Relaxed structures: I4/mcm W2B(001) on Pm-3m SrTiO3(100)

1 cell of W2B(001) on 2 of SrTiO3(100), with [100] along [011]; the film is strained by −0.4% and −0.4% in the plane and +0.7% along its normal. The learned potential PET-MAD placed the film on the substrate, for up to three pairs of terminations. DFT then relaxed up to 6 Å on each side of the interface, with the rest of the substrate held and the rest of the film rigid, and the same atoms of each slab alone.

The interface (10 B, 30 O, 10 Sr, 10 Ti and 20 W atoms), relaxed in r2SCAN+rVV10:
80
Lattice="3.902 3.902 0 -3.902 3.902 0 0 0 43.2" pbc="T T F"
O 1.948 1.948 6.675
O 1.948 5.85 6.675
Sr -3.898 3.904 6.884
Sr 0.004 3.904 6.884
O -0.001 1.949 8.621
Ti -1.95 1.952 8.576
Ti 1.952 1.952 8.576
O -1.952 3.9 8.62
O 1.95 3.9 8.62
O -0.001 5.851 8.621
O 1.95 1.949 10.587
Sr -3.9 3.903 10.629
Sr 0.002 3.903 10.629
O 1.95 5.851 10.587
Ti -1.951 1.951 12.522
O 0 1.951 12.522
Ti 1.951 1.951 12.522
O -1.951 3.902 12.522
O 1.951 3.902 12.522
O 0 5.853 12.522
Sr 0 0 14.473
O -1.951 1.951 14.473
O 1.951 1.951 14.473
Sr 0 3.902 14.473
Ti -1.951 1.951 16.424
O 0 1.951 16.424
Ti 1.951 1.951 16.424
O -1.951 3.902 16.424
O 1.951 3.902 16.424
O 0 5.853 16.424
Sr 0 0 18.375
O -1.951 1.951 18.375
O 1.951 1.951 18.375
Sr 0 3.902 18.375
O 0.001 1.9 20.323
Ti 1.951 1.951 20.313
O -1.9 3.903 20.323
O 1.9 3.901 20.323
O -0.001 5.904 20.323
Ti -1.951 1.951 20.357
Sr 0 0 22.186
Sr 0 3.902 22.186
O -1.951 1.951 22.296
O 1.951 1.951 22.266
Ti 1.951 1.951 24.215
O 0.002 2.406 24.25
O -2.405 3.904 24.25
O 2.406 3.901 24.25
O -0.001 5.399 24.25
Ti -1.951 1.951 24.354
W 0.081 2.574 26.265
W 2.574 3.822 26.265
W -2.573 3.983 26.265
W -0.08 5.231 26.265
B -1.951 1.951 27.129
B 1.951 1.951 27.594
W -0.064 1.334 28.63
W -1.333 3.838 28.629
W 1.334 3.966 28.63
W 0.065 6.47 28.63
B 1.951 1.951 29.67
B -1.951 1.951 29.969
W 0.045 2.576 31.009
W -2.575 3.947 31.009
W 2.576 3.858 31.008
W -0.044 5.228 31.008
B -1.951 1.951 32.044
B 1.952 1.952 32.31
W -0.03 1.338 33.4
W -1.337 3.871 33.402
W 1.338 3.934 33.4
W 0.033 6.468 33.399
B -1.95 5.852 34.507
B -1.948 1.951 34.614
W 0.007 2.56 35.772
W -2.559 3.908 35.771
W 2.563 3.9 35.77
W -0.001 5.244 35.77
B -1.95 1.952 36.509
B 1.954 1.954 36.493

The strained slab of I4/mcm W2B(001) alone (10 B and 20 W atoms), relaxed in r2SCAN+rVV10:
30
Lattice="3.902 3.902 0 -3.902 3.902 0 0 0 24" pbc="T T F"
W 0.12 2.561 6.903
W 2.56 3.787 6.903
W -2.555 4.023 6.903
W -0.115 5.249 6.903
B -1.949 1.954 7.738
B 1.953 1.954 8.195
W -0.061 1.349 9.209
W -1.344 3.842 9.209
W 1.349 3.968 9.209
W 0.066 6.46 9.209
B 1.953 1.954 10.276
B -1.949 1.954 10.558
W 0.053 2.579 11.607
W 2.579 3.855 11.607
W -2.574 3.956 11.608
W -0.048 5.23 11.607
B -1.949 1.954 12.637
B 1.954 1.955 12.903
W -0.028 1.341 13.993
W -1.335 3.874 13.995
W 1.339 3.937 13.993
W 0.035 6.471 13.992
B -1.948 5.854 15.1
B -1.946 1.953 15.207
W 0.009 2.562 16.365
W -2.557 3.911 16.364
W 2.565 3.903 16.363
W 0.001 5.247 16.363
B -1.949 1.954 17.102
B 1.956 1.956 17.086

The interface (10 B, 30 O, 10 Sr, 10 Ti and 20 W atoms), relaxed in r2SCAN+rVV10:
80
Lattice="3.902 3.902 0 -3.902 3.902 0 0 0 43.2" pbc="T T F"
O 1.948 1.948 6.577
O 1.948 5.85 6.577
Sr -3.898 3.904 6.786
Sr 0.004 3.904 6.786
O -0.001 1.949 8.523
Ti -1.95 1.952 8.478
Ti 1.952 1.952 8.478
O -1.952 3.9 8.522
O 1.95 3.9 8.522
O -0.001 5.851 8.523
O 1.95 1.949 10.489
Sr -3.9 3.903 10.531
Sr 0.002 3.903 10.531
O 1.95 5.851 10.489
Ti -1.951 1.951 12.424
O 0 1.951 12.424
Ti 1.951 1.951 12.424
O -1.951 3.902 12.424
O 1.951 3.902 12.424
O 0 5.853 12.424
Sr 0 0 14.375
O -1.951 1.951 14.375
O 1.951 1.951 14.375
Sr 0 3.902 14.375
Ti -1.951 1.951 16.326
O 0 1.951 16.326
Ti 1.951 1.951 16.326
O -1.951 3.902 16.326
O 1.951 3.902 16.326
O 0 5.853 16.326
Sr 0 0 18.277
O -1.951 1.951 18.277
O 1.951 1.951 18.277
Sr 0 3.902 18.277
O -0.004 1.895 20.227
Ti -1.951 1.953 20.198
O -1.896 3.899 20.227
O 1.895 3.905 20.227
O 0.003 5.908 20.227
Ti 1.951 1.953 20.259
Sr 0 0.001 22.119
Sr 0 3.903 22.119
O -1.951 1.951 22.169
O 1.95 1.952 22.194
Ti -1.952 1.952 24.093
Ti 1.95 1.952 24.242
O 0.007 2.419 24.204
O -2.419 3.91 24.204
O 2.416 3.896 24.204
O -0.008 5.388 24.204
B -1.952 1.952 26.096
W 0.058 2.558 26.308
W 2.556 3.845 26.308
W -2.558 3.962 26.308
W -0.059 5.248 26.308
B -1.951 1.951 27.721
B 1.95 1.952 27.677
W -0.019 1.32 28.781
W -1.32 3.885 28.78
W 1.319 3.921 28.782
W 0.018 6.486 28.78
B 1.951 1.953 29.858
B -1.952 1.952 30.097
W 0.058 2.575 31.153
W 2.576 3.845 31.154
W -2.576 3.963 31.151
W -0.06 5.229 31.151
B 1.95 5.852 32.173
B -1.951 5.852 32.477
W -0.039 1.339 33.55
W 1.34 3.94 33.549
W 0.038 6.463 33.549
W -1.342 3.862 33.552
B -1.95 5.85 34.62
B 1.95 5.851 34.812
W 0.035 2.508 35.904
W -2.511 3.934 35.906
W 2.513 3.87 35.901
W -0.032 5.285 35.903
B 1.95 5.852 36.663

The strained slab of I4/mcm W2B(001) alone (10 B and 20 W atoms), relaxed in r2SCAN+rVV10:
30
Lattice="3.902 3.902 0 -3.902 3.902 0 0 0 25.6" pbc="T T F"
B 1.946 5.857 7.3
W 0.044 2.531 8.063
W 2.522 3.858 8.064
W -2.532 3.955 8.063
W -0.054 5.281 8.063
B 1.946 5.857 9.149
B 1.946 1.955 9.361
W -0.057 1.348 10.407
W -1.348 3.855 10.406
W 1.338 3.958 10.407
W 0.046 6.465 10.407
B 1.946 1.956 11.471
B 1.945 5.857 11.774
W 0.053 2.578 12.8
W 2.572 3.848 12.801
W -2.58 3.967 12.799
W -0.065 5.232 12.799
B 1.946 5.855 13.821
B 1.946 1.953 14.125
W -0.044 1.343 15.197
W -1.346 3.865 15.199
W 1.335 3.944 15.196
W 0.034 6.467 15.196
B 1.947 1.952 16.267
B 1.945 5.855 16.46
W 2.508 3.873 17.548
W 0.03 2.512 17.552
W -2.516 3.938 17.553
W -0.037 5.289 17.551
B 1.945 5.855 18.31
